Relaxed structures: Pm-3m Sc3InN(110) on P4/mmm CoPt(100)

1 cell of Sc3InN(110) on 3 of CoPt(100), with [001] along [011]; the film is strained by +3.9% and +2.1% in the plane and −1.2% along its normal. The learned potential PET-MAD placed the film on the substrate, for up to three pairs of terminations. DFT then relaxed up to 6 Å on each side of the interface, with the rest of the substrate held and the rest of the film rigid, and the same atoms of each slab alone.

The interface (15 Co, 4 In, 4 N, 15 Pt and 12 Sc atoms), relaxed in r2SCAN+rVV10:
50
Lattice="2.6719 3.7112 0 -5.3438 3.7112 0 0 0 38.4" pbc="T T F"
Co 0 0 6.737
Co -2.672 3.711 6.737
Co 0 3.711 6.737
Pt -1.336 1.856 8.072
Pt 1.336 1.856 8.072
Pt -1.336 5.567 8.072
Co 0 0 9.408
Co -2.672 3.711 9.408
Co 0 3.711 9.408
Pt -1.336 1.856 10.744
Pt 1.336 1.856 10.744
Pt -1.336 5.567 10.744
Co 0 0 12.08
Co -2.672 3.711 12.08
Co 0 3.711 12.08
Pt -1.336 1.856 13.416
Pt 1.336 1.856 13.416
Pt -1.336 5.567 13.416
Co -2.685 3.717 14.723
Co -0.022 3.711 14.695
Co 2.621 3.692 14.722
Pt -1.369 1.867 16.045
Pt 1.275 1.795 16.123
Pt -1.403 5.606 16.123
Co 0.002 3.755 17.245
Co -2.693 3.684 17.336
Co 2.461 3.629 17.47
Pt -1.307 2.084 18.723
Pt -1.411 5.496 18.835
Pt -4.056 5.146 18.916
Sc 0.388 3.781 19.897
Sc -2.705 3.349 20.662
N -1.195 4.995 21.16
In -0.042 1.336 21.334
Sc -2.706 5.991 22.464
Sc -0.055 4.196 22.757
Sc 0.038 1.329 24.234
In -2.663 3.214 24.223
N 1.369 3.191 24.266
Sc 0.045 4.112 25.78
Sc -2.625 5.967 25.78
In 0.001 1.366 27.329
Sc -2.63 3.181 27.314
N -1.306 5.046 27.317
Sc -2.718 6.033 28.738
Sc -0.093 4.206 29.08
N 1.431 3.146 30.386
In -2.773 3.274 30.365
Sc -0.055 1.407 30.456
Sc -2.571 5.923 31.64

The strained slab of Pm-3m Sc3InN(110) alone (4 In, 4 N and 12 Sc atoms), relaxed in r2SCAN+rVV10:
20
Lattice="2.6719 3.7112 0 -5.3438 3.7112 0 0 0 25.6" pbc="T T F"
Sc 0.026 4.04 6.839
In -0.083 1.329 8.154
Sc -2.701 3.162 8.152
N -1.234 4.925 8.174
Sc -2.747 5.97 9.51
Sc -0.018 4.078 9.799
In -2.666 3.139 11.244
N 1.368 3.115 11.247
Sc 0.04 1.252 11.25
Sc 0.048 4.033 12.802
Sc -2.623 5.889 12.803
Sc -2.628 3.103 14.336
N -1.304 4.968 14.339
In 0.004 1.288 14.351
Sc -2.716 5.955 15.76
Sc -0.091 4.128 16.102
N 1.434 3.068 17.408
In -2.771 3.195 17.387
Sc -0.053 1.329 17.478
Sc -2.568 5.845 18.662

The interface (15 Co, 4 In, 4 N, 15 Pt and 12 Sc atoms), relaxed in r2SCAN+rVV10:
50
Lattice="2.6719 3.7112 0 -5.3438 3.7112 0 0 0 38.4" pbc="T T F"
Pt -1.336 1.856 6.856
Pt 1.336 1.856 6.856
Pt -1.336 5.567 6.856
Co 0 0 8.193
Co -2.672 3.711 8.193
Co 0 3.711 8.193
Pt -1.336 1.856 9.528
Pt 1.336 1.856 9.528
Pt -1.336 5.567 9.528
Co 0 0 10.864
Co -2.672 3.711 10.864
Co 0 3.711 10.864
Pt -1.336 1.856 12.2
Pt 1.336 1.856 12.2
Pt -1.336 5.567 12.2
Co 0 0 13.536
Co -2.672 3.711 13.536
Co 0 3.711 13.536
Pt 1.328 1.858 14.83
Pt -1.363 1.823 14.901
Pt -1.359 5.587 14.887
Co -0.176 3.707 16.132
Co -5.266 3.745 16.171
Co -2.743 3.688 16.232
Pt 1.212 2.126 17.469
Pt -1.478 5.456 17.646
Pt -1.458 1.652 17.673
Co -5.076 3.909 18.73
Co -2.736 3.505 18.784
Co -0.31 3.615 19.062
Sc -3.554 5.786 19.951
Sc -1.264 1.47 20.676
N 0.221 3.221 21.087
In -3.943 3.287 21.253
Sc -1.298 4.222 22.417
Sc 1.337 2.433 22.739
In -1.268 1.454 24.166
Sc -3.909 3.279 24.177
N -2.576 5.141 24.211
Sc 1.444 2.349 25.73
Sc -1.226 4.205 25.73
Sc -1.231 1.419 27.264
In -3.943 3.314 27.279
N 0.093 3.284 27.267
Sc -1.319 4.271 28.688
Sc 1.306 2.443 29.03
In -1.374 1.511 30.315
N -2.513 5.095 30.336
Sc -4 3.356 30.406
Sc -1.171 4.16 31.59
